Relaxed surfaces of TiZrInC (P63mc)

Miller indices refer to the conventional cell with roughly a = 3.2 Å, c = 14.3 Å. A slab's termination, or an adsorbate's site, needn't be the most stable one. Unless it was free, the lattice is the bulk crystal's, which may come from another functional.

A (0001) slab (2 C, 2 In, 2 Ti and 2 Zr atoms), relaxed in PBEsol with the first 3 atoms held:
8
Lattice="3.2228 0 0 -1.6114 2.791 0 0 0 26.9642" pbc="T T F"
In 1.611 0.93 12.213
Zr 0 1.861 14.752
C 0 0 16.046
Zr 1.611 0.93 7.509
C 0 0 8.812
Ti 0 1.861 9.846
Ti 1.611 0.93 17.099
In 0 1.861 19.456

A (10-10) slab (8 C, 8 In, 8 Ti and 8 Zr atoms), relaxed in PBEsol:
32
Lattice="3.2228 0 0 0 14.5033 0 0 0 27.0945" pbc="T T F"
In 1.611 10.749 7.623
Zr 0 13.281 8.512
Ti 0 8.423 8.641
C 1.611 7.301 9.294
C 1.611 14.493 9.414
Zr 0 6 10.227
Ti 0 0.979 10.435
In 0 10.712 10.352
In 1.611 3.399 11.077
Ti 1.611 8.322 11.232
Zr 1.611 13.148 11.286
C 0 7.234 12.099
C 0 14.434 12.234
Zr 1.611 5.928 12.994
Ti 1.611 0.994 13.121
In 1.611 10.643 13.204
In 0 3.391 13.89
Ti 0 8.246 13.974
Zr 0 13.179 14.101
C 1.611 7.183 14.86
C 1.611 14.486 14.995
Zr 0 5.896 15.809
Ti 0 1.071 15.862
In 0 10.651 16.018
In 1.611 3.46 16.743
Ti 1.611 8.231 16.66
Zr 1.611 13.251 16.867
C 0 7.241 17.68
C 0 0.049 17.801
Ti 1.611 1.171 18.453
Zr 1.611 6.029 18.582
In 0 3.497 19.472

A (10-11) slab (8 C, 8 In, 8 Ti and 8 Zr atoms), relaxed in PBEsol with the first 13 atoms held:
32
Lattice="3.2228 0 0 1.6114 14.7695 0 0 0 26.8535" pbc="T T F"
C 3.223 13.193 11.399
In 1.611 9.253 11.588
Ti 3.223 6.742 12.052
Ti 1.611 14.039 12.509
C 1.611 5.544 12.769
Zr 3.223 11.57 12.981
Zr 3.223 4.098 13.438
In 1.611 1.429 13.872
C 1.611 12.665 14.14
In 3.223 8.725 14.329
Ti 1.611 6.215 14.793
Ti 3.223 13.511 15.25
C 3.223 5.017 15.51
Zr 3.223 12.711 7.673
C 1.611 13.807 8.645
In 3.223 9.722 8.749
Ti 1.611 7.317 9.53
Ti 3.223 14.558 9.847
C 3.223 6.092 9.972
Zr 1.611 12.075 10.215
Zr 1.611 4.657 10.694
In 3.223 1.977 11.073
Zr 1.611 11.067 15.807
Zr 1.611 3.562 16.187
In 3.223 0.96 16.602
C 3.223 12.223 16.94
In 1.611 8.179 17.024
Ti 3.223 5.689 17.48
Ti 1.611 13.153 17.827
C 1.611 4.527 18.281
Zr 3.223 3.142 18.91
In 1.611 0.477 19.281

A (20-21) slab (16 C, 16 In, 16 Ti and 16 Zr atoms), relaxed in PBEsol with the first 28 atoms held:
64
Lattice="3.2228 0 0 1.6114 29.1406 0 0 0 27.9533" pbc="T T F"
Zr 1.611 27.145 11.667
In 1.611 10.003 11.887
C 3.223 21.126 12.023
In 3.223 2.696 12.119
Ti 1.611 14.854 12.354
Ti 3.223 7.547 12.585
C 3.223 28.344 12.717
Zr 1.611 19.749 12.825
Zr 3.223 12.441 13.056
In 1.611 24.44 13.276
C 1.611 6.422 13.412
In 3.223 17.132 13.508
Ti 3.223 0.15 13.743
Ti 3.223 21.984 13.975
C 1.611 13.64 14.106
Zr 3.223 5.045 14.214
Zr 3.223 26.878 14.446
In 3.223 9.736 14.665
C 1.611 20.859 14.801
In 1.611 2.428 14.897
Ti 3.223 14.587 15.132
Ti 1.611 7.28 15.364
C 1.611 28.077 15.496
Zr 3.223 19.481 15.603
Zr 1.611 12.174 15.835
In 3.223 24.172 16.054
C 3.223 6.155 16.19
In 1.611 16.865 16.286
Zr 3.223 13.077 7.677
In 1.611 25.045 7.834
C 1.611 14.256 8.544
Ti 3.223 22.62 8.665
Zr 3.223 27.517 8.936
In 3.223 10.197 9.02
C 1.611 21.446 9.221
Ti 3.223 15.111 9.676
C 1.611 28.663 9.932
Ti 1.611 7.874 10.025
Zr 3.223 20.07 10.047
Zr 1.611 12.674 10.261
In 3.223 24.773 10.529
C 3.223 6.695 10.579
In 1.611 17.423 10.664
Ti 1.611 0.413 11.041
Ti 1.611 22.283 11.244
Zr 1.611 5.334 11.434
C 3.223 13.886 11.355
Ti 3.223 29.059 16.483
Ti 1.611 21.716 16.685
C 3.223 13.417 16.902
Zr 1.611 4.77 16.999
Zr 1.611 26.648 17.223
In 1.611 9.44 17.399
C 3.223 20.627 17.602
In 3.223 2.22 17.657
Ti 1.611 14.406 17.717
Ti 3.223 7.005 18.091
Zr 1.611 19.301 18.347
C 3.223 27.837 18.3
C 1.611 5.918 18.994
In 3.223 16.658 18.975
Ti 1.611 28.883 19.072
Zr 3.223 4.597 19.75
In 1.611 1.961 20.352
